Relaxed structures from a DFT study of the etch step *Ti + *NH2 + HF(g) → *Ti-F + NH3(g) (HF turning NH2 into NH3; once the site has reacted with 2 HF) on bare TiN(100)

They can include metastable forms and reference structures, such as a clean host or a free molecule. Learned potentials proposed many of the starting structures, and made any amorphous part.

A slab (F3H3N52Ti52), relaxed in r2SCAN+rVV10 with the first 52 atoms held:
110
Lattice="10.77 0 0 0 10.77 0 0 0 22.5" pbc="T T F"
N 0 0 6
Ti 2.071 0.414 6
N 4.142 0.828 6
Ti 6.213 1.243 6
N 8.285 1.657 6
Ti 10.356 2.071 6
N 1.657 2.485 6
Ti 3.728 2.9 6
N 5.799 3.314 6
Ti 7.87 3.728 6
N 9.941 4.142 6
Ti 1.243 4.557 6
N 3.314 4.971 6
Ti 5.385 5.385 6
N 7.456 5.799 6
Ti 9.527 6.213 6
N 0.828 6.628 6
Ti 2.9 7.042 6
N 4.971 7.456 6
Ti 7.042 7.87 6
N 9.113 8.285 6
Ti 0.414 8.699 6
N 2.485 9.113 6
Ti 4.557 9.527 6
N 6.628 9.941 6
Ti 8.699 10.356 6
Ti 0 0 8.112
N 2.071 0.414 8.112
Ti 4.142 0.828 8.112
N 6.213 1.243 8.112
Ti 8.285 1.657 8.112
N 10.356 2.071 8.112
Ti 1.657 2.485 8.112
N 3.728 2.9 8.112
Ti 5.799 3.314 8.112
N 7.87 3.728 8.112
Ti 9.941 4.142 8.112
N 1.243 4.557 8.112
Ti 3.314 4.971 8.112
N 5.385 5.385 8.112
Ti 7.456 5.799 8.112
N 9.527 6.213 8.112
Ti 0.828 6.628 8.112
N 2.9 7.042 8.112
Ti 4.971 7.456 8.112
N 7.042 7.87 8.112
Ti 9.113 8.285 8.112
N 0.414 8.699 8.112
Ti 2.485 9.113 8.112
N 4.557 9.527 8.112
Ti 6.628 9.941 8.112
N 8.699 10.356 8.112
Ti 2.069 0.387 10.216
N 4.145 0.832 10.237
Ti 6.217 1.246 10.212
N 8.294 1.646 10.24
Ti 10.365 2.05 10.212
N 1.659 2.494 10.232
Ti 3.74 2.891 10.217
N 5.803 3.318 10.231
Ti 7.868 3.726 10.216
N 9.943 4.138 10.239
Ti 1.239 4.597 10.202
N 3.311 4.979 10.233
Ti 5.379 5.386 10.214
N 7.458 5.799 10.237
Ti 9.543 6.24 10.22
Ti 2.859 7.063 10.227
Ti 7.069 7.875 10.214
Ti 0.397 8.674 10.2
Ti 4.538 9.542 10.232
N 6.628 9.941 10.238
Ti 8.725 10.329 10.229
N 0.82 6.631 10.275
N 4.964 7.464 10.251
N 9.115 8.279 10.277
N 2.473 9.109 10.27
N 0.004 10.758 10.268
Ti 8.289 1.649 12.228
Ti 1.669 2.506 12.208
Ti 5.816 3.321 12.23
Ti 9.912 4.12 12.22
Ti 3.342 4.973 12.221
Ti 7.449 5.763 12.223
Ti 4.965 7.427 12.229
Ti 6.653 9.97 12.219
Ti 0.015 0.058 12.345
N 2.117 0.502 12.266
Ti 4.141 0.911 12.264
N 1.242 4.537 12.347
N 9.521 6.196 12.332
Ti 2.503 9.138 12.337
N 6.228 1.25 12.352
N 10.366 2.052 12.378
N 3.738 2.921 12.38
N 7.872 3.715 12.379
N 5.388 5.382 12.385
N 2.883 7.058 12.359
N 7.017 7.857 12.35
N 4.537 9.51 12.434
N 8.719 10.347 12.366
Ti 0.848 6.457 12.508
Ti 8.951 8.231 12.503
N 1.003 9.59 13.79
H 4.42 10.169 13.817
F 0.813 6.687 14.303
F 9.187 8.289 14.298
H 0.513 8.863 14.305
F 4.256 0.209 14.423
H 1.448 10.205 14.472

A slab (F3H3N52Ti52), relaxed in r2SCAN+rVV10 with the first 52 atoms held:
110
Lattice="10.77 0 0 0 10.77 0 0 0 22.5" pbc="T T F"
N 0 0 6
Ti 2.071 0.414 6
N 4.142 0.828 6
Ti 6.213 1.243 6
N 8.285 1.657 6
Ti 10.356 2.071 6
N 1.657 2.485 6
Ti 3.728 2.9 6
N 5.799 3.314 6
Ti 7.87 3.728 6
N 9.941 4.142 6
Ti 1.243 4.557 6
N 3.314 4.971 6
Ti 5.385 5.385 6
N 7.456 5.799 6
Ti 9.527 6.213 6
N 0.828 6.628 6
Ti 2.9 7.042 6
N 4.971 7.456 6
Ti 7.042 7.87 6
N 9.113 8.285 6
Ti 0.414 8.699 6
N 2.485 9.113 6
Ti 4.557 9.527 6
N 6.628 9.941 6
Ti 8.699 10.356 6
Ti 0 0 8.112
N 2.071 0.414 8.112
Ti 4.142 0.828 8.112
N 6.213 1.243 8.112
Ti 8.285 1.657 8.112
N 10.356 2.071 8.112
Ti 1.657 2.485 8.112
N 3.728 2.9 8.112
Ti 5.799 3.314 8.112
N 7.87 3.728 8.112
Ti 9.941 4.142 8.112
N 1.243 4.557 8.112
Ti 3.314 4.971 8.112
N 5.385 5.385 8.112
Ti 7.456 5.799 8.112
N 9.527 6.213 8.112
Ti 0.828 6.628 8.112
N 2.9 7.042 8.112
Ti 4.971 7.456 8.112
N 7.042 7.87 8.112
Ti 9.113 8.285 8.112
N 0.414 8.699 8.112
Ti 2.485 9.113 8.112
N 4.557 9.527 8.112
Ti 6.628 9.941 8.112
N 8.699 10.356 8.112
Ti 2.054 0.385 10.22
N 4.143 0.833 10.229
Ti 6.228 1.252 10.213
N 8.297 1.647 10.243
Ti 10.364 2.041 10.227
N 1.658 2.492 10.236
Ti 3.737 2.903 10.21
N 5.804 3.318 10.231
Ti 7.87 3.726 10.219
N 9.944 4.137 10.244
Ti 1.236 4.595 10.205
N 3.312 4.981 10.236
Ti 5.384 5.383 10.214
N 7.46 5.799 10.239
Ti 9.542 6.24 10.227
Ti 2.861 7.06 10.228
N 4.964 7.461 10.242
Ti 7.061 7.871 10.209
Ti 0.402 8.683 10.2
Ti 4.537 9.536 10.212
N 6.628 9.942 10.237
Ti 8.731 10.333 10.224
N 0.819 6.633 10.28
N 9.113 8.279 10.28
N 2.474 9.109 10.267
N 0.004 10.754 10.291
Ti 4.156 0.863 12.212
Ti 8.289 1.642 12.238
Ti 1.678 2.508 12.211
Ti 5.81 3.314 12.23
Ti 9.912 4.124 12.227
Ti 3.347 4.983 12.223
Ti 7.446 5.766 12.227
Ti 4.967 7.452 12.224
Ti 6.613 9.969 12.217
N 2.127 0.506 12.295
Ti 2.561 9.147 12.34
N 8.703 10.341 12.306
Ti 0.018 0.055 12.408
N 6.219 1.245 12.38
N 10.364 2.058 12.373
N 3.742 2.916 12.37
N 7.87 3.717 12.382
N 1.245 4.541 12.352
N 5.387 5.383 12.379
N 9.517 6.212 12.354
N 2.889 7.064 12.362
N 7.016 7.863 12.356
Ti 8.94 8.246 12.439
N 4.544 9.536 12.377
Ti 0.85 6.461 12.502
N 1.101 9.516 13.783
F 0.79 6.699 14.305
F 9.18 8.531 14.315
H 0.648 8.756 14.283
H 1.445 10.172 14.484
H 9.44 9.968 14.686
F 9.679 0.135 14.795

A slab (F3N51Ti52), relaxed in r2SCAN+rVV10 with the first 52 atoms held:
106
Lattice="10.77 0 0 0 10.77 0 0 0 22.5" pbc="T T F"
N 0 0 6
Ti 2.071 0.414 6
N 4.142 0.828 6
Ti 6.213 1.243 6
N 8.285 1.657 6
Ti 10.356 2.071 6
N 1.657 2.485 6
Ti 3.728 2.9 6
N 5.799 3.314 6
Ti 7.87 3.728 6
N 9.941 4.142 6
Ti 1.243 4.557 6
N 3.314 4.971 6
Ti 5.385 5.385 6
N 7.456 5.799 6
Ti 9.527 6.213 6
N 0.828 6.628 6
Ti 2.9 7.042 6
N 4.971 7.456 6
Ti 7.042 7.87 6
N 9.113 8.285 6
Ti 0.414 8.699 6
N 2.485 9.113 6
Ti 4.557 9.527 6
N 6.628 9.941 6
Ti 8.699 10.356 6
Ti 0 0 8.112
N 2.071 0.414 8.112
Ti 4.142 0.828 8.112
N 6.213 1.243 8.112
Ti 8.285 1.657 8.112
N 10.356 2.071 8.112
Ti 1.657 2.485 8.112
N 3.728 2.9 8.112
Ti 5.799 3.314 8.112
N 7.87 3.728 8.112
Ti 9.941 4.142 8.112
N 1.243 4.557 8.112
Ti 3.314 4.971 8.112
N 5.385 5.385 8.112
Ti 7.456 5.799 8.112
N 9.527 6.213 8.112
Ti 0.828 6.628 8.112
N 2.9 7.042 8.112
Ti 4.971 7.456 8.112
N 7.042 7.87 8.112
Ti 9.113 8.285 8.112
N 0.414 8.699 8.112
Ti 2.485 9.113 8.112
N 4.557 9.527 8.112
Ti 6.628 9.941 8.112
N 8.699 10.356 8.112
Ti 0.416 8.682 10.09
N 4.147 0.829 10.237
Ti 6.241 1.248 10.21
Ti 10.33 2.077 10.209
N 1.653 2.489 10.239
Ti 3.732 2.895 10.213
N 5.798 3.313 10.23
Ti 7.871 3.697 10.207
N 9.938 4.147 10.235
Ti 1.243 4.568 10.219
N 3.315 4.971 10.236
Ti 5.384 5.382 10.211
N 7.462 5.791 10.239
Ti 9.557 6.228 10.235
Ti 2.859 7.047 10.237
N 4.966 7.453 10.234
Ti 7.045 7.874 10.226
Ti 4.559 9.531 10.226
N 6.631 9.944 10.237
Ti 8.714 10.375 10.24
Ti 2.056 0.4 10.253
N 8.286 1.655 10.271
N 0.824 6.639 10.317
N 9.121 8.291 10.263
N 2.476 9.114 10.262
N 0.003 10.76 10.263
Ti 4.143 0.861 12.23
Ti 1.692 2.512 12.231
Ti 5.796 3.308 12.226
Ti 9.908 4.109 12.23
Ti 3.359 4.961 12.23
Ti 7.432 5.763 12.222
Ti 5.011 7.43 12.228
Ti 6.6 9.965 12.235
Ti 10.729 0.208 12.255
Ti 8.914 8.231 12.256
Ti 2.689 9.141 12.261
N 2.046 0.378 12.424
N 6.2 1.244 12.353
N 10.355 2.094 12.367
N 3.736 2.896 12.39
N 7.856 3.738 12.351
N 1.253 4.534 12.41
N 5.384 5.374 12.384
N 9.522 6.229 12.363
N 2.898 7.057 12.362
N 7.027 7.856 12.409
F 0.405 8.751 12.387
N 4.575 9.534 12.408
N 8.741 10.318 12.384
Ti 8.231 1.674 12.542
Ti 0.867 6.411 12.52
F 0.781 6.86 14.289
F 8.261 1.672 14.359

A slab (F3N51Ti52), relaxed in r2SCAN+rVV10 with the first 52 atoms held:
106
Lattice="10.77 0 0 0 10.77 0 0 0 22.5" pbc="T T F"
N 0 0 6
Ti 2.071 0.414 6
N 4.142 0.828 6
Ti 6.214 1.243 6
N 8.285 1.657 6
Ti 10.356 2.071 6
N 1.657 2.485 6
Ti 3.728 2.9 6
N 5.799 3.314 6
Ti 7.87 3.728 6
N 9.942 4.142 6
Ti 1.243 4.557 6
N 3.314 4.971 6
Ti 5.385 5.385 6
N 7.456 5.799 6
Ti 9.527 6.214 6
N 0.828 6.628 6
Ti 2.9 7.042 6
N 4.971 7.456 6
Ti 7.042 7.87 6
N 9.113 8.285 6
Ti 0.414 8.699 6
N 2.485 9.113 6
Ti 4.557 9.527 6
N 6.628 9.942 6
Ti 8.699 10.356 6
Ti 0 0 8.112
N 2.071 0.414 8.112
Ti 4.142 0.828 8.112
N 6.214 1.243 8.112
Ti 8.285 1.657 8.112
N 10.356 2.071 8.112
Ti 1.657 2.485 8.112
N 3.728 2.9 8.112
Ti 5.799 3.314 8.112
N 7.87 3.728 8.112
Ti 9.942 4.142 8.112
N 1.243 4.557 8.112
Ti 3.314 4.971 8.112
N 5.385 5.385 8.112
Ti 7.456 5.799 8.112
N 9.527 6.214 8.112
Ti 0.828 6.628 8.112
N 2.9 7.042 8.112
Ti 4.971 7.456 8.112
N 7.042 7.87 8.112
Ti 9.113 8.285 8.112
N 0.414 8.699 8.112
Ti 2.485 9.113 8.112
N 4.557 9.527 8.112
Ti 6.628 9.942 8.112
N 8.699 10.356 8.112
Ti 2.044 0.397 10.222
N 4.137 0.827 10.236
Ti 6.216 1.251 10.215
N 8.287 1.651 10.24
Ti 10.359 2.034 10.211
N 1.654 2.489 10.241
Ti 3.732 2.899 10.216
N 5.799 3.315 10.231
Ti 7.864 3.733 10.217
N 9.942 4.139 10.245
Ti 1.239 4.586 10.215
N 3.31 4.973 10.236
Ti 5.38 5.379 10.214
N 7.462 5.801 10.237
Ti 9.549 6.25 10.22
Ti 2.86 7.041 10.22
N 4.974 7.458 10.24
Ti 7.083 7.872 10.208
Ti 0.379 8.692 10.208
Ti 4.558 9.532 10.212
N 6.637 9.943 10.235
Ti 8.734 10.334 10.223
N 0.821 6.636 10.28
N 9.118 8.286 10.281
N 2.48 9.11 10.252
N 0.001 10.76 10.279
Ti 4.148 0.852 12.226
Ti 8.256 1.662 12.227
Ti 1.682 2.485 12.223
Ti 5.795 3.314 12.23
Ti 9.92 4.126 12.223
Ti 3.337 4.98 12.227
Ti 7.45 5.764 12.223
Ti 4.985 7.44 12.22
Ti 2.636 9.143 12.239
Ti 6.602 9.966 12.22
N 2.079 0.397 12.348
N 9.524 6.205 12.335
N 2.9 7.066 12.345
N 7.02 7.862 12.347
N 8.695 10.355 12.335
N 6.21 1.25 12.372
N 10.35 2.08 12.358
N 3.73 2.904 12.379
N 7.863 3.722 12.378
N 1.246 4.544 12.358
N 5.385 5.382 12.38
N 4.566 9.533 12.383
Ti 10.736 0.135 12.515
Ti 0.843 6.486 12.516
Ti 8.944 8.254 12.543
F 0.852 6.801 14.283
F 9.096 8.276 14.32
F 0.086 10.61 14.282

A slab (F3N51Ti52), relaxed in r2SCAN+rVV10 with the first 52 atoms held:
106
Lattice="10.77 0 0 0 10.77 0 0 0 22.5" pbc="T T F"
N 0 0 6
Ti 2.07 0.41 6
N 4.14 0.83 6
Ti 6.21 1.24 6
N 8.28 1.66 6
Ti 10.36 2.07 6
N 1.66 2.49 6
Ti 3.73 2.9 6
N 5.8 3.31 6
Ti 7.87 3.73 6
N 9.94 4.14 6
Ti 1.24 4.56 6
N 3.31 4.97 6
Ti 5.38 5.38 6
N 7.46 5.8 6
Ti 9.53 6.21 6
N 0.83 6.63 6
Ti 2.9 7.04 6
N 4.97 7.46 6
Ti 7.04 7.87 6
N 9.11 8.28 6
Ti 0.41 8.7 6
N 2.49 9.11 6
Ti 4.56 9.53 6
N 6.63 9.94 6
Ti 8.7 10.36 6
Ti 0 0 8.11
N 2.07 0.41 8.11
Ti 4.14 0.83 8.11
N 6.21 1.24 8.11
Ti 8.28 1.66 8.11
N 10.36 2.07 8.11
Ti 1.66 2.49 8.11
N 3.73 2.9 8.11
Ti 5.8 3.31 8.11
N 7.87 3.73 8.11
Ti 9.94 4.14 8.11
N 1.24 4.56 8.11
Ti 3.31 4.97 8.11
N 5.38 5.38 8.11
Ti 7.46 5.8 8.11
N 9.53 6.21 8.11
Ti 0.83 6.63 8.11
N 2.9 7.04 8.11
Ti 4.97 7.46 8.11
N 7.04 7.87 8.11
Ti 9.11 8.28 8.11
N 0.41 8.7 8.11
Ti 2.49 9.11 8.11
N 4.56 9.53 8.11
Ti 6.63 9.94 8.11
N 8.7 10.36 8.11
Ti 0.414 8.699 10.092
Ti 2.036 0.393 10.239
N 4.136 0.828 10.235
Ti 6.216 1.245 10.21
N 8.286 1.655 10.235
Ti 10.361 2.06 10.21
N 1.658 2.488 10.236
Ti 3.729 2.899 10.212
N 5.799 3.314 10.227
Ti 7.868 3.728 10.212
N 9.941 4.14 10.237
Ti 1.24 4.567 10.212
N 3.312 4.973 10.235
Ti 5.381 5.381 10.208
N 7.462 5.799 10.235
Ti 9.562 6.235 10.239
Ti 2.857 7.046 10.238
N 4.963 7.453 10.232
Ti 7.041 7.869 10.223
Ti 4.557 9.528 10.225
N 6.636 9.944 10.233
Ti 8.742 10.352 10.236
N 0.824 6.642 10.313
N 9.121 8.286 10.261
N 2.478 9.112 10.26
N 0.004 10.756 10.312
Ti 4.162 0.87 12.225
Ti 8.24 1.667 12.229
Ti 1.689 2.51 12.228
Ti 5.798 3.314 12.225
Ti 9.91 4.119 12.228
Ti 3.357 4.961 12.229
Ti 7.437 5.757 12.225
Ti 5.01 7.433 12.226
Ti 6.588 9.964 12.226
Ti 8.915 8.248 12.26
F 0.414 8.699 12.324
Ti 2.683 9.149 12.26
N 2.076 0.398 12.361
N 6.215 1.25 12.385
N 10.343 2.093 12.404
N 3.737 2.899 12.385
N 7.861 3.728 12.385
N 1.255 4.533 12.405
N 5.384 5.377 12.383
N 9.522 6.23 12.362
N 2.896 7.058 12.358
N 7.028 7.86 12.409
N 4.57 9.537 12.409
N 8.702 10.339 12.358
Ti 10.731 0.214 12.524
Ti 0.867 6.414 12.525
F 0.792 6.816 14.297
F 0.038 10.583 14.296

A slab (F3N51Ti52), relaxed in r2SCAN+rVV10 with the first 52 atoms held:
106
Lattice="10.77 0 0 0 10.77 0 0 0 22.5" pbc="T T F"
N 0 0 6
Ti 2.07 0.41 6
N 4.14 0.83 6
Ti 6.21 1.24 6
N 8.28 1.66 6
Ti 10.36 2.07 6
N 1.66 2.49 6
Ti 3.73 2.9 6
N 5.8 3.31 6
Ti 7.87 3.73 6
N 9.94 4.14 6
Ti 1.24 4.56 6
N 3.31 4.97 6
Ti 5.38 5.38 6
N 7.46 5.8 6
Ti 9.53 6.21 6
N 0.83 6.63 6
Ti 2.9 7.04 6
N 4.97 7.46 6
Ti 7.04 7.87 6
N 9.11 8.28 6
Ti 0.41 8.7 6
N 2.49 9.11 6
Ti 4.56 9.53 6
N 6.63 9.94 6
Ti 8.7 10.36 6
Ti 0 0 8.11
N 2.07 0.41 8.11
Ti 4.14 0.83 8.11
N 6.21 1.24 8.11
Ti 8.28 1.66 8.11
N 10.36 2.07 8.11
Ti 1.66 2.49 8.11
N 3.73 2.9 8.11
Ti 5.8 3.31 8.11
N 7.87 3.73 8.11
Ti 9.94 4.14 8.11
N 1.24 4.56 8.11
Ti 3.31 4.97 8.11
N 5.38 5.38 8.11
Ti 7.46 5.8 8.11
N 9.53 6.21 8.11
Ti 0.83 6.63 8.11
N 2.9 7.04 8.11
Ti 4.97 7.46 8.11
N 7.04 7.87 8.11
Ti 9.11 8.28 8.11
N 0.41 8.7 8.11
Ti 2.49 9.11 8.11
N 4.56 9.53 8.11
Ti 6.63 9.94 8.11
N 8.7 10.36 8.11
Ti 0.434 8.685 10.093
Ti 2.065 0.373 10.233
N 4.14 0.826 10.234
Ti 6.215 1.241 10.212
N 8.286 1.655 10.232
Ti 10.358 2.078 10.221
N 1.659 2.487 10.235
Ti 3.729 2.896 10.211
N 5.798 3.312 10.227
Ti 7.866 3.726 10.211
N 9.939 4.148 10.232
Ti 1.243 4.576 10.21
N 3.313 4.977 10.237
Ti 5.381 5.38 10.208
N 7.461 5.798 10.235
Ti 9.56 6.237 10.233
Ti 2.855 7.07 10.236
N 4.962 7.451 10.236
Ti 7.038 7.87 10.223
Ti 4.544 9.522 10.212
N 6.625 9.94 10.235
Ti 8.717 10.346 10.247
N 0.825 6.64 10.31
N 9.126 8.289 10.261
N 2.475 9.111 10.31
N 0.002 10.758 10.262
Ti 4.153 0.873 12.226
Ti 8.25 1.666 12.231
Ti 1.684 2.518 12.221
Ti 5.802 3.308 12.225
Ti 9.912 4.11 12.227
Ti 3.363 4.951 12.226
Ti 7.437 5.754 12.225
Ti 5.014 7.424 12.227
Ti 6.608 9.964 12.231
Ti 10.743 0.202 12.258
N 9.52 6.228 12.348
N 2.899 7.041 12.343
Ti 8.915 8.239 12.257
N 2.057 0.415 12.351
N 6.218 1.246 12.389
N 10.35 2.089 12.405
N 3.739 2.897 12.385
N 7.864 3.725 12.383
N 1.258 4.533 12.399
N 5.386 5.371 12.38
N 7.027 7.854 12.41
F 0.363 8.735 12.363
N 4.585 9.535 12.397
N 8.736 10.332 12.415
Ti 0.877 6.41 12.533
Ti 2.71 9.143 12.535
F 0.739 6.714 14.309
F 2.373 9.157 14.31

A slab (F3N51Ti52), relaxed in r2SCAN+rVV10 with the first 52 atoms held:
106
Lattice="10.77 0 0 0 10.77 0 0 0 22.5" pbc="T T F"
N 0 0 6
Ti 2.071 0.414 6
N 4.142 0.828 6
Ti 6.213 1.243 6
N 8.285 1.657 6
Ti 10.356 2.071 6
N 1.657 2.485 6
Ti 3.728 2.9 6
N 5.799 3.314 6
Ti 7.87 3.728 6
N 9.941 4.142 6
Ti 1.243 4.557 6
N 3.314 4.971 6
Ti 5.385 5.385 6
N 7.456 5.799 6
Ti 9.527 6.213 6
N 0.828 6.628 6
Ti 2.9 7.042 6
N 4.971 7.456 6
Ti 7.042 7.87 6
N 9.113 8.285 6
Ti 0.414 8.699 6
N 2.485 9.113 6
Ti 4.557 9.527 6
N 6.628 9.941 6
Ti 8.699 10.356 6
Ti 0 0 8.112
N 2.071 0.414 8.112
Ti 4.142 0.828 8.112
N 6.213 1.243 8.112
Ti 8.285 1.657 8.112
N 10.356 2.071 8.112
Ti 1.657 2.485 8.112
N 3.728 2.9 8.112
Ti 5.799 3.314 8.112
N 7.87 3.728 8.112
Ti 9.941 4.142 8.112
N 1.243 4.557 8.112
Ti 3.314 4.971 8.112
N 5.385 5.385 8.112
Ti 7.456 5.799 8.112
N 9.527 6.213 8.112
Ti 0.828 6.628 8.112
N 2.9 7.042 8.112
Ti 4.971 7.456 8.112
N 7.042 7.87 8.112
Ti 9.113 8.285 8.112
N 0.414 8.699 8.112
Ti 2.485 9.113 8.112
N 4.557 9.527 8.112
Ti 6.628 9.941 8.112
N 8.699 10.356 8.112
Ti 0.401 8.678 10.096
N 4.14 0.826 10.235
Ti 6.211 1.246 10.213
N 8.284 1.652 10.236
Ti 10.355 2.074 10.226
N 1.656 2.488 10.236
Ti 3.727 2.896 10.212
N 5.797 3.314 10.228
Ti 7.866 3.732 10.211
N 9.936 4.152 10.238
Ti 1.24 4.569 10.213
N 3.313 4.972 10.235
Ti 5.382 5.382 10.212
N 7.465 5.8 10.239
Ti 9.556 6.259 10.237
Ti 2.859 7.048 10.237
N 4.972 7.453 10.236
Ti 7.062 7.872 10.211
Ti 4.563 9.526 10.224
N 6.634 9.943 10.234
Ti 8.722 10.323 10.234
Ti 2.061 0.396 10.25
N 0.827 6.638 10.311
N 9.126 8.288 10.312
N 2.473 9.11 10.264
N 0.005 10.756 10.264
Ti 4.152 0.861 12.232
Ti 8.24 1.677 12.226
Ti 1.681 2.505 12.232
Ti 5.793 3.309 12.226
Ti 9.91 4.1 12.229
Ti 3.358 4.961 12.229
Ti 7.438 5.749 12.227
Ti 5.004 7.429 12.223
Ti 6.595 9.971 12.229
Ti 10.724 0.198 12.259
N 9.526 6.214 12.344
Ti 2.687 9.139 12.262
N 8.714 10.363 12.349
N 2.048 0.377 12.417
N 6.211 1.248 12.385
N 10.339 2.085 12.412
N 3.733 2.895 12.39
N 7.857 3.727 12.382
N 1.251 4.528 12.398
N 5.383 5.374 12.385
N 2.902 7.055 12.353
N 7.02 7.855 12.401
F 0.452 8.75 12.366
N 4.575 9.533 12.408
Ti 0.859 6.403 12.534
Ti 8.895 8.235 12.535
F 0.876 6.736 14.311
F 9.2 8.374 14.311
